Relaxed structures: Pm-3m RbMnF3(100) on Fm-3m PbSe(100)

1 cell of RbMnF3(100) on 2 of PbSe(100), with [01-1] along [001]; the film is strained by +3.5% and +3.5% in the plane and −2.5% along its normal. The learned potential PET-MAD placed the film on the substrate, for up to three pairs of terminations. DFT then relaxed up to 6 Å on each side of the interface, with the rest of the substrate held and the rest of the film rigid, and the same atoms of each slab alone.

The interface (30 F, 10 Mn, 16 Pb, 10 Rb and 16 Se atoms), relaxed in r2SCAN+rVV10:
82
Lattice="4.3452 4.3452 0 -4.3452 4.3452 0 0 0 56" pbc="T T F"
Pb 2.168 2.171 7.218
Se -0.003 4.338 7.197
Pb 2.168 6.516 7.218
Se -0.002 8.683 7.197
Se 2.168 2.169 10.102
Pb -0.003 4.345 10.095
Pb 4.342 4.345 10.095
Se 2.168 6.514 10.102
Se 0 0 13.304
Pb -2.173 2.173 13.304
Pb 2.173 2.173 13.304
Se 0 4.345 13.304
Pb 0 0 16.376
Se -2.173 2.173 16.376
Se 2.173 2.173 16.376
Pb 0 4.345 16.376
Se 0 0 19.449
Pb -2.173 2.173 19.449
Pb 2.173 2.173 19.449
Se 0 4.345 19.449
Pb 0 0 22.521
Se -2.173 2.173 22.521
Se 2.173 2.173 22.521
Pb 0 4.345 22.521
Pb -2.167 2.169 25.61
Pb -2.167 6.515 25.61
Se -4.324 4.333 25.706
Se 0.021 4.333 25.706
Se -2.133 2.151 28.527
Se -2.134 6.495 28.527
Pb -0.022 4.355 28.762
Pb 4.324 4.357 28.761
Mn -2.119 2.141 31.143
Mn -2.119 6.487 31.143
F 0.058 2.126 31.178
F -2.091 4.312 31.176
F 2.254 4.312 31.175
F 0.058 6.471 31.178
F -2.115 2.14 33.185
Rb -4.28 4.31 33.173
Rb 0.064 4.306 33.173
F -2.116 6.486 33.185
Mn -2.104 2.136 35.248
F 0.061 2.136 35.243
F -2.106 4.312 35.243
F 2.24 4.305 35.245
Mn -2.107 6.479 35.247
F 0.068 6.479 35.245
F -2.105 2.135 37.299
Rb -4.278 4.308 37.299
Rb 0.067 4.308 37.299
F -2.105 6.48 37.299
Mn -2.105 2.135 39.346
F 0.067 2.135 39.346
F -2.105 4.308 39.346
F 2.24 4.308 39.346
Mn -2.105 6.48 39.346
F 0.067 6.48 39.346
F -2.105 2.135 41.393
Rb -4.278 4.308 41.393
Rb 0.067 4.308 41.393
F -2.105 6.48 41.393
Mn -2.105 2.135 43.44
F 0.067 2.135 43.44
F -2.105 4.308 43.44
F 2.24 4.308 43.44
Mn -2.105 6.48 43.44
F 0.067 6.48 43.44
F -2.106 2.133 45.4
Rb -4.279 4.306 45.356
Rb 0.066 4.306 45.358
F -2.106 6.477 45.399
F 0.066 2.132 47.335
F -2.107 4.307 47.334
F 2.238 4.308 47.332
F 0.065 6.476 47.333
Mn -2.108 2.133 47.369
Mn -2.108 6.478 47.369
Rb -4.28 4.303 49.169
Rb 0.069 4.306 49.17
F -2.109 2.132 49.284
F -2.107 6.481 49.283

The strained slab of Pm-3m RbMnF3(100) alone (30 F, 10 Mn and 10 Rb atoms), relaxed in r2SCAN+rVV10:
50
Lattice="4.3452 4.3452 0 -4.3452 4.3452 0 0 0 32" pbc="T T F"
F 2.272 4.34 6.848
F 0.045 6.458 6.848
Mn -2.086 2.122 6.886
F 0.132 2.126 6.869
F -2.087 4.253 6.87
Mn -2.082 6.471 6.886
F -2.1 2.109 8.908
Rb -4.268 4.281 8.857
Rb 0.105 4.309 8.856
F -2.067 6.489 8.908
F -2.086 4.3 10.949
Mn -2.081 2.124 10.964
F 0.087 2.127 10.95
F 2.262 4.296 10.959
Mn -2.084 6.466 10.964
F 0.091 6.47 10.959
F -2.085 2.126 13.021
Rb -4.258 4.299 13.021
Rb 0.087 4.299 13.021
F -2.085 6.471 13.021
Mn -2.085 2.126 15.068
F 0.087 2.126 15.068
F -2.085 4.299 15.068
F 2.26 4.299 15.068
Mn -2.085 6.471 15.068
F 0.087 6.471 15.068
F -2.085 2.126 17.115
Rb -4.258 4.299 17.115
Rb 0.087 4.299 17.115
F -2.085 6.471 17.115
Mn -2.085 2.126 19.162
F 0.087 2.126 19.162
F -2.085 4.299 19.162
F 2.26 4.299 19.162
Mn -2.085 6.471 19.162
F 0.087 6.471 19.162
F -2.086 2.124 21.121
Rb -4.259 4.298 21.078
Rb 0.086 4.297 21.08
F -2.086 6.469 21.121
Mn -2.088 2.124 23.091
F 0.086 2.123 23.057
F -2.087 4.299 23.056
F 2.257 4.299 23.054
Mn -2.088 6.469 23.091
F 0.085 6.468 23.055
Rb -4.26 4.295 24.891
Rb 0.089 4.297 24.892
F -2.089 2.124 25.006
F -2.087 6.472 25.005

The interface (30 F, 10 Mn, 16 Pb, 10 Rb and 16 Se atoms), relaxed in r2SCAN+rVV10:
82
Lattice="4.3452 4.3452 0 -4.3452 4.3452 0 0 0 56" pbc="T T F"
Pb 2.168 2.171 6.807
Se -0.003 4.338 6.787
Pb 2.168 6.516 6.807
Se -0.002 8.683 6.787
Se 2.168 2.169 9.692
Pb -0.003 4.345 9.685
Pb 4.342 4.345 9.685
Se 2.168 6.514 9.692
Se 0 0 12.894
Pb -2.173 2.173 12.894
Pb 2.173 2.173 12.894
Se 0 4.345 12.894
Pb 0 0 15.966
Se -2.173 2.173 15.966
Se 2.173 2.173 15.966
Pb 0 4.345 15.966
Se 0 0 19.039
Pb -2.173 2.173 19.039
Pb 2.173 2.173 19.039
Se 0 4.345 19.039
Pb 0 0 22.111
Se -2.173 2.173 22.111
Se 2.173 2.173 22.111
Pb 0 4.345 22.111
Pb -2.176 6.505 25.213
Pb 2.171 6.506 25.213
Se -0.002 4.343 25.252
Se -0.003 8.686 25.252
Se -2.176 2.189 28.161
Se 2.168 2.19 28.161
Pb -0.007 4.29 28.238
Pb -0.006 8.636 28.239
F -0.01 4.213 31.135
F -0.009 8.564 31.134
Rb -2.183 6.371 31.399
Rb 2.165 6.372 31.399
F -0.009 2.033 33.248
F -2.182 4.202 33.246
Mn -0.01 4.205 33.176
F 2.164 4.201 33.245
F -0.008 6.378 33.244
Mn -0.01 8.552 33.176
F -0.01 4.208 35.244
F -0.01 8.55 35.244
Rb -2.181 6.378 35.276
Rb 2.163 6.378 35.276
F -0.01 2.033 37.299
F -2.182 4.206 37.299
Mn -0.01 4.206 37.299
F 2.163 4.206 37.299
F -0.01 6.378 37.299
Mn -0.009 8.551 37.299
F -0.01 4.206 39.346
Rb -2.182 6.378 39.346
Rb 2.163 6.379 39.346
F -0.009 8.551 39.346
F -0.01 2.033 41.393
F -2.182 4.206 41.393
Mn -0.01 4.206 41.393
F 2.163 4.206 41.393
F -0.01 6.378 41.393
Mn -0.009 8.551 41.393
F -0.01 4.206 43.44
Rb -2.182 6.378 43.44
Rb 2.163 6.379 43.44
F -0.009 8.551 43.44
F -0.019 2.019 45.423
F -2.168 4.204 45.385
Mn -0.039 4.232 45.386
F 2.147 4.199 45.427
F -0.015 6.395 45.385
Mn 0.009 8.525 45.385
F -0.071 4.297 47.334
F 0.085 8.494 47.331
Rb 2.044 2.1 47.442
Rb 2.24 6.27 47.443
Mn -0.288 4.29 49.314
Mn 0.068 8.273 49.311
F -2.415 4.201 49.441
F 2.609 4.176 49.446
F -0.017 6.153 49.439
F -0.041 2.486 49.452

The strained slab of Pm-3m RbMnF3(100) alone (30 F, 10 Mn and 10 Rb atoms), relaxed in r2SCAN+rVV10:
50
Lattice="4.3452 4.3452 0 -4.3452 4.3452 0 0 0 32" pbc="T T F"
F -0.014 4.205 6.754
F -0.014 8.55 6.754
Rb -2.187 6.377 6.931
Rb 2.158 6.377 6.931
F -0.014 2.031 8.829
F -2.186 4.204 8.829
Mn -0.013 4.206 8.769
F 2.159 4.204 8.829
F -0.014 6.377 8.829
Mn -0.013 8.551 8.769
F -0.012 4.206 10.816
F -0.012 8.551 10.816
Rb -2.184 6.379 10.86
Rb 2.161 6.379 10.86
F -0.01 2.035 12.846
F -2.183 4.207 12.846
Mn -0.01 4.207 12.846
F 2.162 4.207 12.846
F -0.01 6.38 12.846
Mn -0.01 8.553 12.846
F -0.01 4.207 14.893
Rb -2.183 6.38 14.893
Rb 2.162 6.38 14.893
F -0.01 8.553 14.893
F -0.01 2.035 16.94
F -2.183 4.207 16.94
Mn -0.01 4.207 16.94
F 2.162 4.207 16.94
F -0.01 6.38 16.94
Mn -0.01 8.553 16.94
F -0.01 4.207 18.987
Rb -2.183 6.38 18.987
Rb 2.162 6.38 18.987
F -0.01 8.553 18.987
F -2.169 4.205 20.932
Mn -0.04 4.234 20.933
F -0.015 6.397 20.932
Mn 0.009 8.527 20.932
F -0.02 2.021 20.97
F 2.146 4.201 20.974
F -0.071 4.299 22.881
F 0.085 8.495 22.878
Rb 2.043 2.102 22.989
Rb 2.239 6.272 22.99
Mn -0.289 4.291 24.861
Mn 0.067 8.275 24.858
F -0.041 2.487 24.999
F -2.415 4.202 24.988
F 2.608 4.178 24.993
F -0.017 6.154 24.986
